Relaxed structures from a DFT study of randomly placed P atoms on Ta sites in Ta (Im-3m); 12.0 per 100 lattice sites

They can include metastable forms, forms that only their symmetry keeps from distorting, and reference structures, such as a clean host or a free molecule. Many lattices were held, and may come from another functional. Learned potentials proposed many of the starting structures, and made any amorphous part.

A periodic cell (24 P and 176 Ta atoms), relaxed in PBEsol with the lattice free:
200
Lattice="-3.0483 -6.6623 -13.0314 3.3688 -13.0355 6.2916 -14.5014 -1.3587 4.9301" pbc="T T T"
Ta -4.811 -8.201 -11.364
Ta -3.084 -6.258 -10.333
Ta -6.469 -6.487 -9.905
Ta -3.08 -9.888 -9.788
Ta -6.44 -9.814 -9.806
P -1.557 -14.53 -8.328
Ta -8.403 -11.678 -8.316
Ta -4.793 -11.435 -8.258
Ta -4.8 -8.166 -8.322
Ta -1.37 -11.727 -8.216
Ta -8 -8.132 -8.205
P -5.104 -14.229 -8.094
Ta -14.967 -7.752 -8.054
Ta -11.296 -8.071 -7.953
Ta -11.457 -11.397 -7.722
Ta -3.455 -16.095 -7.289
Ta -3.001 -6.571 -6.937
P -9.435 -9.736 -6.798
Ta -6.226 -16.241 -6.744
Ta -3.25 -13.073 -6.724
Ta -3.021 -9.858 -6.698
Ta -6.571 -12.936 -6.557
Ta -6.462 -9.829 -6.616
Ta -16.201 -9.726 -6.566
Ta -6.253 -6.574 -6.615
Ta -9.585 -6.552 -6.482
Ta -13.142 -9.41 -6.397
Ta -12.974 -6.363 -6.406
Ta -9.801 -13.364 -6.331
Ta -1.279 -14.744 -5.732
P -12.227 -13.173 -5.658
Ta -1.682 -17.799 -5.438
Ta -1.217 -8.119 -5.362
Ta -7.866 -17.939 -5.241
Ta -4.754 -17.927 -5.225
Ta -14.292 -14.628 -5.074
Ta -4.789 -14.642 -5.107
Ta -4.555 -8.142 -5.06
Ta -1.365 -11.573 -5.011
Ta -14.247 -11.467 -4.997
Ta -4.728 -11.37 -5.001
Ta -8.159 -11.331 -4.965
Ta -7.818 -5.003 -4.96
Ta -8.085 -14.767 -4.909
Ta -11.143 -10.871 -4.925
Ta -7.974 -8.19 -4.931
Ta -1.728 -5.018 -4.939
Ta -4.649 -4.956 -4.847
Ta -14.734 -8.005 -4.706
Ta -11.28 -8.018 -4.731
Ta -11.19 -15.11 -4.175
Ta 0.037 -16.295 -3.757
P -0.239 -13.598 -3.66
Ta -3.12 -16.301 -3.629
Ta -3.016 -13.122 -3.558
P -2.69 -7.024 -3.555
Ta -6.319 -19.585 -3.473
Ta -6.318 -16.306 -3.466
Ta -2.914 -9.805 -3.514
Ta -6.349 -13.001 -3.364
Ta -6.213 -9.741 -3.361
Ta -16.175 -5.979 -3.381
Ta -9.454 -19.418 -3.321
P -9.093 -16.515 -3.329
P -15.723 -10.193 -3.274
Ta -6.203 -6.588 -3.295
Ta -9.498 -6.473 -3.256
Ta -6.418 -3.328 -3.253
Ta -12.652 -12.896 -3.197
Ta -9.621 -12.825 -3.161
Ta -12.828 -6.322 -3.159
Ta -3.11 -3.122 -3.189
Ta -9.565 -9.691 -3.086
Ta -13.017 -9.542 -3.093
Ta -13.548 -15.867 -2.735
Ta -1.42 -17.941 -2.055
P -1.138 -1.851 -2.13
Ta -11.058 -17.513 -1.971
Ta -1.018 -11.551 -2.026
Ta -4.629 -17.954 -1.89
Ta -1.533 -14.798 -1.884
Ta -4.655 -14.695 -1.851
Ta -1.234 -8.422 -1.908
P -14.804 -7.4 -1.935
Ta -13.715 -18.583 -1.787
Ta -4.511 -11.441 -1.823
Ta -7.826 -17.919 -1.682
Ta -7.899 -14.603 -1.718
Ta -7.805 -8.113 -1.67
Ta -4.26 -7.991 -1.677
Ta -4.774 -4.806 -1.674
Ta -14.232 -11.45 -1.555
Ta -7.817 -11.422 -1.638
Ta -11.095 -8.059 -1.597
Ta -1.847 -5.479 -1.611
Ta -7.936 -4.975 -1.608
Ta -11.045 -4.762 -1.524
Ta -14.468 -4.619 -1.488
Ta -11.202 -14.416 -1.422
P -13.975 -14.007 -1.325
Ta -11.321 -11.188 -1.197
P -13.079 -9.283 -0.479
Ta 0.612 -9.708 -0.389
Ta -2.854 -13.041 -0.292
Ta -2.715 -10.054 -0.251
Ta -3.011 -16.354 -0.219
Ta -6.184 -16.296 -0.163
Ta 0.116 -16.241 -0.183
P -0.116 -13.529 -0.243
Ta -6.059 -9.85 -0.181
Ta -0.189 -3.426 -0.175
Ta -12.694 -16.127 -0.053
Ta -6.098 -13.02 -0.069
Ta -12.858 -6.491 -0.118
Ta -3.204 -3.073 -0.099
Ta -9.382 -16.155 -0.022
Ta -9.357 -9.855 0.016
Ta 0.269 -6.696 -0.013
Ta -6.243 -6.536 0.003
P -12.283 -19.025 0.143
Ta -9.407 -12.945 0.116
Ta -9.529 -6.558 0.072
Ta -6.583 -3.277 0.104
P -3.558 -6.097 0.158
Ta -12.751 -3.166 0.222
Ta -9.612 -3.476 0.434
Ta -12.847 -13.24 0.785
Ta -1.799 -7.807 0.855
Ta -0.748 -11.511 1.245
Ta -11.348 -8.532 1.275
Ta 1.818 -14.482 1.409
Ta -13.804 -10.892 1.366
Ta -4.482 -8.292 1.373
Ta -7.791 -17.865 1.485
Ta -4.558 -14.674 1.468
Ta -7.825 -8.234 1.503
Ta -14.35 -8.013 1.539
Ta -1.669 -4.84 1.492
Ta -10.948 -17.601 1.585
Ta -4.192 -11.465 1.64
Ta -7.716 -11.388 1.649
Ta -14.48 -5.002 1.572
Ta -5.009 -1.522 1.58
Ta -7.616 -14.661 1.697
Ta -1.478 -14.433 1.716
Ta -4.991 -4.679 1.655
Ta -8.283 -1.445 1.669
Ta -10.805 -14.555 1.797
Ta -11.214 -4.99 1.801
Ta -11.084 -11.41 2.011
Ta -7.963 -5.206 2.191
Ta 0.642 -9.127 2.537
P -9.798 -7.047 2.724
P -5.969 -6.802 2.74
P -5.941 -16.606 2.829
Ta -3.28 -6.342 3.045
Ta -12.795 -15.954 3.116
Ta -6.115 -9.658 3.069
Ta -2.452 -9.335 3.12
Ta -6.068 -12.915 3.22
P -12.771 -9.324 3.167
Ta -0.248 -6.67 3.233
Ta -9.301 -16.156 3.306
Ta -9.199 -12.902 3.344
Ta -12.718 -6.608 3.301
Ta -13.022 -3.191 3.266
P -3.423 -13.353 3.379
Ta -6.718 -3.068 3.384
Ta 0.639 -13.065 3.467
Ta -9.591 -9.6 3.461
Ta -9.803 -3.027 3.488
Ta -12.827 -13.325 3.737
Ta -1.675 -11.634 4.089
Ta -7.704 -7.575 4.343
P -10.988 -11.634 4.61
Ta -4.522 -11.112 4.62
Ta -4.892 -15.001 4.722
Ta -1.635 -14.658 4.685
Ta 1.69 -10.779 4.659
Ta -4.72 -7.969 4.707
Ta -7.564 -11.129 4.83
Ta -11.548 -4.571 4.931
Ta -7.69 -14.522 5.05
Ta -10.776 -14.433 5.034
Ta -10.375 -6.917 5.242
Ta -11.79 -9.434 5.658
Ta 2.755 -13.271 6.025
P -6.013 -12.867 6.095
Ta -0.112 -12.856 6.148
P -6.307 -9.287 6.121
Ta -3.274 -13.011 6.195
Ta -9.043 -9.147 6.377
Ta -9.262 -12.621 6.484
Ta -13.006 -6.294 6.527
Ta -12.367 -12.499 6.571
Ta -7.549 -10.998 7.835
Ta -7.878 -14.461 8.115
Ta -10.629 -10.834 8.176
Ta -10.86 -14.034 8.369
P -8.998 -12.49 9.274

A periodic cell (24 P and 176 Ta atoms), relaxed in PBEsol with the lattice free:
200
Lattice="0.1269 -6.5215 -13.0994 -13.0789 -6.3908 3.3361 -6.4602 12.7803 -6.3541" pbc="T T T"
P -7.533 4.255 -17.836
Ta -9.56 3.157 -16.338
Ta -6.264 2.919 -16.161
Ta -6.347 5.995 -16.196
Ta -16.115 -0.114 -16.098
Ta -12.685 -0.137 -16.14
Ta -12.796 3.208 -16.039
Ta -7.913 -2.014 -14.698
Ta -11.188 -1.784 -14.568
Ta -4.799 -1.788 -14.633
Ta -7.927 1.333 -14.634
Ta -4.661 1.378 -14.583
Ta -14.55 1.618 -14.595
Ta -17.805 -1.748 -14.534
Ta -14.568 -1.746 -14.46
Ta -17.856 1.48 -14.452
Ta -11.071 1.59 -14.5
Ta -11.199 4.816 -14.426
Ta -7.954 7.102 -14.371
Ta -8.337 4.151 -14.236
P -16.47 -3.607 -13.27
Ta -0.005 -6.458 -13.056
P -6.056 -6.089 -13.08
Ta -9.593 -3.552 -12.954
Ta -12.801 -3.301 -12.986
Ta -3.206 -3.221 -12.969
Ta -9.546 -0.247 -12.971
Ta -12.828 -0.054 -12.999
Ta -6.136 3.064 -13.036
Ta -13.127 -6.469 -12.944
Ta -6.451 -3.452 -12.854
Ta -6.384 -0.26 -12.886
Ta -3.16 -0.076 -12.898
Ta -16.191 -0.037 -12.889
Ta -12.922 3.206 -12.854
Ta -16.251 3.168 -12.838
Ta -10.111 6.877 -12.681
P -10.048 3.286 -12.553
P -6.3 6.591 -12.532
Ta -8.074 4.942 -11.581
Ta -5.184 -7.852 -11.511
Ta -14.777 -4.549 -11.534
Ta -8.025 1.637 -11.544
Ta -8.026 -5.302 -11.434
Ta -11.442 -5.085 -11.402
Ta -1.514 -4.809 -11.421
Ta -14.395 -1.648 -11.36
Ta -4.733 4.768 -11.373
Ta -17.3 -2.04 -11.344
Ta -11.14 -1.671 -11.328
Ta -4.734 1.444 -11.271
Ta -14.531 1.47 -11.312
Ta -11.28 1.463 -11.339
Ta -8.406 -8.451 -11.167
Ta -14.645 -7.987 -11.247
Ta -4.725 -4.893 -11.189
Ta -1.571 -1.629 -11.241
Ta -17.91 1.327 -11.17
Ta -11.426 4.928 -11.178
Ta -8.137 8.056 -11.244
Ta -11.462 -8.057 -11.054
Ta -4.839 -1.861 -11.126
Ta -14.609 4.771 -11.119
Ta -8.113 -1.919 -11.042
Ta -2.733 -6.978 -10.502
P -9.898 -3.687 -10.131
P -6.59 -3.643 -10.135
Ta -12.759 -3.2 -9.781
Ta -9.638 3.194 -9.849
Ta -6.426 3.154 -9.806
Ta -6.491 6.398 -9.754
Ta -16.087 -0.134 -9.664
Ta -6.429 -0.061 -9.749
Ta -9.509 0.089 -9.681
Ta -16.285 3.058 -9.687
Ta -12.915 3.083 -9.698
Ta -3.215 3.13 -9.68
Ta -9.797 6.456 -9.652
Ta -6.474 9.675 -9.674
Ta -13.018 -9.586 -9.588
Ta -9.771 -6.479 -9.636
Ta -12.804 -0.201 -9.561
Ta -6.471 -6.37 -9.481
Ta -13.237 -6.124 -9.488
Ta -2.808 -3.388 -9.467
Ta -3.243 -0.251 -9.493
P -9.976 -9.393 -9.268
Ta -15.728 -3.408 -9.242
Ta -12.887 6.119 -9.179
P -4.001 -5.628 -8.819
Ta -8.227 -4.4 -8.294
Ta -10.559 -1.892 -8.254
P -14.651 4.387 -8.289
P -11.172 4.447 -8.327
P -1.253 -1.495 -8.099
Ta -14.571 1.591 -8.061
Ta -8.051 1.645 -8.059
Ta -8.124 4.777 -8.106
Ta -4.896 4.766 -8.102
Ta -4.884 8.024 -8.128
Ta -8.213 8.081 -8.068
Ta -8.098 -7.945 -7.984
Ta -11.17 -4.746 -8.01
P -4.941 -1.393 -8.04
Ta -11.226 1.62 -8.048
Ta -11.478 -7.876 -7.922
Ta -4.927 1.432 -7.947
Ta -17.821 1.659 -7.932
Ta -17.957 4.81 -7.906
Ta -5.451 -3.878 -7.834
P -14.847 -1.42 -7.766
Ta -11.096 8.179 -7.763
P -14.953 -5.17 -7.605
Ta -7.553 -1.524 -7.627
Ta -13.186 -3.246 -6.901
Ta -3.083 -3.029 -6.688
Ta -0.042 -3.323 -6.605
Ta -12.98 0.015 -6.568
Ta -12.941 3.451 -6.581
Ta -3.077 -0.061 -6.546
Ta -3.203 3.129 -6.527
Ta -6.573 6.36 -6.523
Ta -6.506 9.603 -6.545
Ta -13.002 -6.339 -6.38
Ta -16.323 0.065 -6.363
Ta -6.523 3.154 -6.393
Ta -16.171 3.362 -6.387
Ta -9.858 3.372 -6.353
P -9.429 6.415 -6.402
Ta -13.018 -9.779 -6.303
Ta -9.716 -6.313 -6.273
Ta -6.714 -6.107 -6.273
Ta -9.546 0.067 -6.299
Ta -9.741 10.207 -6.265
Ta -16.348 6.412 -6.186
Ta -9.527 -3.147 -6.149
P -6.88 0.397 -6.119
Ta -12.041 6.116 -6.097
P -7.027 -3.404 -5.951
Ta -5.121 -1.564 -5.434
Ta -11.482 -1.531 -5.137
Ta -4.801 4.828 -4.964
Ta -14.648 -1.6 -4.924
Ta -1.585 -1.538 -4.906
Ta -4.977 7.886 -4.938
Ta -11.439 -8.029 -4.777
Ta -14.62 -4.806 -4.814
Ta -11.372 -4.777 -4.776
Ta -5.001 1.465 -4.788
Ta -11.382 1.63 -4.813
Ta -14.67 1.714 -4.841
Ta -8.139 4.74 -4.778
Ta -8.132 8.011 -4.83
Ta -17.915 4.913 -4.664
Ta -14.51 4.902 -4.722
Ta -11.271 8.286 -4.745
Ta -5.21 -4.496 -4.597
Ta -14.396 7.853 -4.575
P -11.446 4.413 -4.376
Ta -7.654 -1.312 -4.293
Ta -8.007 1.689 -4.288
Ta -8.323 -4.533 -4.007
P -10.194 -2.898 -3.504
P -6.272 3.497 -3.475
Ta -3.319 0.071 -3.352
Ta -3.398 -2.971 -3.303
Ta -13.088 0.016 -3.296
Ta -3.237 3.258 -3.253
Ta -12.939 -3.097 -3.185
Ta -16.305 0.013 -3.241
Ta -9.806 6.327 -3.229
Ta -6.52 6.277 -3.21
Ta -3.297 6.416 -3.241
Ta -12.949 -6.293 -3.128
Ta -9.985 -0.287 -3.147
Ta -13.117 3.136 -3.054
Ta -16.319 3.22 -3.125
Ta -9.746 -6.58 -2.982
Ta -9.833 3.022 -3.002
P -6.521 -3.439 -2.62
Ta -5.213 1.811 -1.887
Ta -1.691 -1.42 -1.788
Ta -5.414 -1.221 -1.833
Ta -8.573 -2.251 -1.723
Ta -11.058 -4.527 -1.576
Ta -14.695 -1.558 -1.562
Ta -1.629 1.739 -1.588
Ta -14.58 -4.68 -1.523
P -11.907 -1.327 -1.484
Ta -8.146 0.951 -1.473
Ta -11.477 1.435 -1.477
Ta -14.75 1.616 -1.527
Ta -7.839 -5.208 -1.149
Ta -3.453 0.235 -0.16
Ta -13 -6.184 0.101
Ta -6.59 -3.132 0.078
Ta -10.033 -0.368 0.103
P -9.42 -3.622 0.18
Ta -12.985 -3.063 0.156
Ta -11.208 -4.471 1.848

A periodic cell (24 P and 176 Ta atoms), relaxed in PBEsol with the lattice free:
200
Lattice="-0.0532 -6.4961 12.8861 -0.012 -13.0613 -6.4776 16.2067 0.0383 -0.0476" pbc="T T T"
Ta 6.41 -13.085 -6.361
Ta 14.481 -11.165 -5.278
Ta 1.792 -11.535 -5.041
Ta 11.221 -11.318 -4.982
Ta 4.895 -11.486 -4.737
P 7.906 -11.785 -4.464
P 15.905 -12.448 -3.711
Ta 12.96 -12.822 -3.446
Ta -0.009 -9.798 -3.427
Ta 9.672 -9.745 -3.421
Ta 12.924 -9.661 -3.412
Ta 3.233 -9.85 -3.276
Ta 9.74 -13.018 -3.194
Ta 6.569 -9.81 -3.157
Ta 9.842 -6.467 -3.217
Ta 3.338 -13.149 -3.119
Ta 6.552 -6.566 -3.147
Ta 6.414 -13.197 -3.003
Ta 15.038 -14.278 -2.059
Ta 1.481 -11.727 -1.795
Ta 1.666 -8.144 -1.806
Ta 1.674 -4.581 -1.849
Ta 11.361 -11.29 -1.719
Ta 14.587 -11.324 -1.749
Ta 11.405 -8.082 -1.663
Ta 14.643 -8.122 -1.749
Ta 14.564 -4.795 -1.687
Ta 8.102 -11.417 -1.593
Ta 4.834 -8.151 -1.605
Ta 8.17 -8.135 -1.605
Ta 11.386 -4.818 -1.614
Ta 1.629 -14.809 -1.508
Ta 8.13 -14.697 -1.45
Ta 11.428 -14.543 -1.507
Ta 4.782 -11.46 -1.532
Ta 4.841 -4.904 -1.54
Ta 8.131 -4.87 -1.513
Ta 4.837 -14.861 -1.39
P 13.483 -15.72 -0.375
Ta 0.137 -9.929 -0.205
Ta 0.052 -6.401 -0.208
Ta 13.142 -12.939 -0.148
Ta 3.185 -6.46 -0.072
Ta 12.95 -3.089 -0.066
Ta 0.049 -3 -0.103
Ta 9.802 -12.91 -0.03
Ta 3.199 -9.839 -0.022
Ta 6.43 -9.803 0.044
Ta 9.731 -9.75 -0.022
Ta 12.999 -9.664 -0.03
Ta 3.164 -13.125 0.114
Ta 6.394 -13.073 0.101
Ta 6.502 -6.535 0.071
Ta 9.827 -6.452 0.077
Ta 13.114 -6.519 0.054
Ta 6.43 -3.294 0.134
Ta 9.727 -3.196 0.099
Ta 3.103 -3.086 0.139
Ta 16.172 -13.114 0.184
Ta 6.559 -16.421 0.273
Ta 9.704 -16.23 0.256
P 3.541 -0.25 0.395
P 14.972 -8.296 1.054
P 8.194 -14.33 1.333
Ta 14.658 -1.322 1.389
Ta 14.556 -11.333 1.543
Ta 1.596 -8.136 1.47
Ta 1.576 -4.825 1.509
Ta 14.497 -4.603 1.451
Ta 8.12 -11.446 1.641
Ta 4.814 -8.18 1.65
Ta 11.301 -8.05 1.6
Ta 11.307 -1.451 1.55
Ta 4.817 -14.793 1.717
Ta 1.6 -11.464 1.685
Ta 4.772 -11.484 1.727
Ta 11.443 -11.298 1.685
Ta 8.14 -8.133 1.665
Ta 4.85 -4.918 1.678
Ta 8.195 -4.874 1.742
Ta 8.088 -1.62 1.748
Ta 1.459 -14.865 1.802
Ta 11.55 -14.069 1.764
Ta 11.522 -4.801 1.809
Ta 4.883 -1.762 1.83
Ta 1.367 -1.311 1.994
Ta 11.981 -16.577 2.233
Ta 14.34 -14.84 2.177
P 15.954 -16.707 2.558
Ta 15.981 -6.47 2.785
P 6.001 -16.784 2.959
P 13.064 -6.644 3.02
Ta 9.399 -15.761 3.098
Ta -0.013 -9.663 3.056
Ta 3.205 -16.482 3.239
Ta 6.636 -13.188 3.238
Ta 16.052 -12.997 3.243
Ta 6.433 -9.822 3.216
Ta 9.731 -9.828 3.207
Ta 12.987 -9.392 3.164
Ta 3.191 -6.594 3.186
Ta -0.004 -3.306 3.156
Ta 13.066 -2.844 3.15
P 13.213 -12.668 3.335
Ta 6.474 -6.537 3.268
Ta 3.202 -3.366 3.331
Ta 9.835 -3.167 3.348
Ta 3.194 -13.132 3.372
Ta 9.915 -6.437 3.395
Ta 6.53 -3.34 3.403
Ta 3.064 -9.791 3.458
Ta 9.635 -13.129 3.555
Ta 14.116 -17.242 4.31
P 1.259 -7.795 4.426
Ta 10.908 -17.863 4.475
Ta 12.153 -14.881 4.483
P 1.327 -11.353 4.503
Ta 14.384 -4.874 4.501
Ta 7.764 -17.645 4.603
Ta 14.708 -11.058 4.735
Ta 14.724 -8.015 4.652
Ta 5.144 -14.965 4.752
Ta 1.632 -14.827 4.793
Ta 11.393 -11.482 4.792
Ta 8.04 -8.24 4.805
Ta 1.51 -5.012 4.78
P 7.756 -14.938 4.933
P 14.855 -14.685 4.937
Ta 4.92 -11.599 4.866
Ta 8.078 -11.403 4.866
P 10.936 -8.438 4.917
Ta 4.842 -8.296 4.902
Ta 4.801 -5.046 4.93
Ta 4.717 -18.084 4.986
Ta 8.103 -4.849 4.962
P 1.855 -17.636 5.072
Ta 11.693 -4.335 5.271
Ta 12.667 -6.801 5.884
Ta 12.773 -19.297 6.135
Ta 9.784 -16.036 6.067
Ta 13.256 -12.881 6.172
Ta 9.586 -6.591 6.225
P 12.476 -16.57 6.252
Ta 0.08 -16.306 6.33
P 3.58 -13.381 6.271
Ta 0.19 -12.839 6.312
Ta 12.872 -9.695 6.276
Ta 0.367 -9.575 6.263
Ta 16.083 -6.503 6.316
Ta 16.058 -3.209 6.329
Ta 9.404 -19.315 6.414
Ta 6.582 -13.165 6.413
Ta 2.957 -6.924 6.377
Ta 3.412 -16.197 6.481
P 9.691 -12.678 6.515
Ta 6.413 -9.874 6.461
Ta 9.628 -9.842 6.511
Ta 6.438 -6.622 6.5
Ta 3.169 -3.413 6.546
Ta 3.017 -10.41 6.629
Ta 6.84 -16.525 6.858
Ta 14.157 -4.785 7.516
P 11.204 -5.474 7.559
Ta 11.405 -14.471 7.701
Ta 14.601 -14.584 7.792
Ta 14.442 -8.024 7.837
Ta 1.669 -14.624 7.904
Ta 14.61 -11.301 7.86
Ta 1.494 -5.025 7.937
Ta 8.287 -14.459 7.974
Ta 4.988 -11.559 7.997
Ta 11.369 -11.357 7.97
Ta 11.148 -8.092 8.009
Ta 4.622 -5.181 8.028
Ta 4.958 -14.665 8.11
Ta 8.061 -11.379 8.145
Ta 4.663 -8.304 8.066
Ta 7.989 -8.152 8.136
P 1.122 -11.229 8.206
Ta 8.405 -5.159 8.316
Ta 1.601 -8.314 8.352
Ta 12.778 -6.325 9.385
Ta 12.971 -12.983 9.482
Ta 3.18 -12.888 9.517
P 3.594 -10.073 9.511
Ta 15.894 -9.613 9.535
Ta 15.885 -6.252 9.499
Ta -0.028 -13.003 9.554
Ta 12.88 -9.633 9.553
Ta 9.638 -9.691 9.737
Ta 6.243 -6.587 9.747
Ta 6.361 -9.769 9.761
Ta 2.85 -6.479 9.897
P 9.332 -6.709 10.087
P 1.166 -8.114 10.982
Ta 14.412 -7.905 11.133
Ta 11.228 -7.978 11.239
Ta 4.599 -8.172 11.305
Ta 7.864 -8.143 11.441
Ta 0.041 -6.299 12.447
